Relaxed point defects in Hf5Si4 (P41212)

Each is one defect in a periodic cell, named by the atoms that it adds and removes. Nearby atoms may have rearranged, and its site needn't be the most stable one. Unless it was free, the lattice is the bulk crystal's, which may come from another functional.

One interstitial S atom (Hf40SSi32), relaxed in r2SCAN with the lattice free:
73
Lattice="6.9941 -6.9859 0.0038 -0.0006 -6.9794 -12.9287 14.1084 -13.8374 -25.9232" pbc="T T T"
Hf 16.377 -23.082 -35.595
Hf 18.641 -24.325 -34.018
Hf 15.104 -20.827 -33.949
Si 13.032 -19.427 -33.265
Si 17.112 -22.378 -33.05
Si 12.664 -17.686 -31.539
Si 15.44 -21.901 -31.392
Hf 14.049 -19.82 -30.761
Hf 17.544 -23.327 -30.655
Si 16.149 -18.325 -30.113
Si 18.954 -21.148 -29.946
Hf 14.095 -16.229 -29.6
Hf 11.775 -18.572 -29.124
Hf 16.499 -20.827 -28.682
Si 14.433 -18.698 -28.35
Si 11.579 -15.88 -28.178
Hf 16.59 -17.281 -27.625
Hf 20.081 -20.778 -27.523
Si 17.967 -19.381 -26.743
Hf 13.089 -17.185 -26.385
Hf 15.376 -19.578 -25.952
Hf 10.612 -14.881 -25.494
Si 12.782 -19.616 -25.343
Si 15.639 -16.871 -25.21
Si 19.702 -19.761 -25.005
Hf 17.629 -18.344 -24.263
Hf 14.122 -14.838 -24.328
Si 12.002 -16.289 -23.621
Si 9.214 -13.506 -23.499
Hf 14.337 -18.143 -23.328
Hf 9.318 -16.157 -22.649
Hf 11.662 -13.831 -22.241
Si 13.724 -15.943 -21.855
Si 9.564 -11.791 -21.737
Hf 11.605 -17.41 -21.071
Hf 8.029 -13.854 -21.023
Si 10.183 -15.282 -20.252
Si 5.902 -12.566 -20.143
Hf 15.054 -17.434 -19.859
Hf 12.811 -15.117 -19.436
Hf 10.503 -12.824 -19.004
Si 5.622 -10.752 -18.557
Si 8.425 -14.939 -18.485
Hf 10.502 -16.381 -17.782
Hf 6.987 -12.912 -17.739
Si 9.093 -11.428 -17.115
Si 11.909 -14.228 -17.042
Hf 7.047 -9.341 -16.607
Hf 4.722 -11.646 -16.16
Hf 9.451 -13.925 -15.767
Si 7.364 -11.795 -15.327
Si 4.553 -8.979 -15.257
Hf 13.044 -13.88 -14.65
Hf 9.516 -10.379 -14.584
Si 8.088 -8.293 -13.868
Si 10.846 -12.523 -13.825
Hf 5.972 -10.372 -13.364
Hf 8.262 -12.68 -12.924
Hf 3.529 -8.013 -12.567
Si 8.442 -10.039 -12.109
Hf 10.6 -11.487 -11.279
Hf 6.994 -7.824 -11.328
Si 4.945 -9.406 -10.642
Si 2.105 -6.606 -10.504
S 5.653 -5.812 -10.198
Hf 6.996 -11.513 -10.133
Si 6.678 -9.067 -8.858
Hf 4.282 -7.181 -8.928
Si 2.46 -4.876 -8.717
Hf 8.035 -10.478 -6.872
Hf 5.745 -8.216 -6.425
Hf 3.424 -5.933 -6.008
Si 1.052 -1.35 -0.968
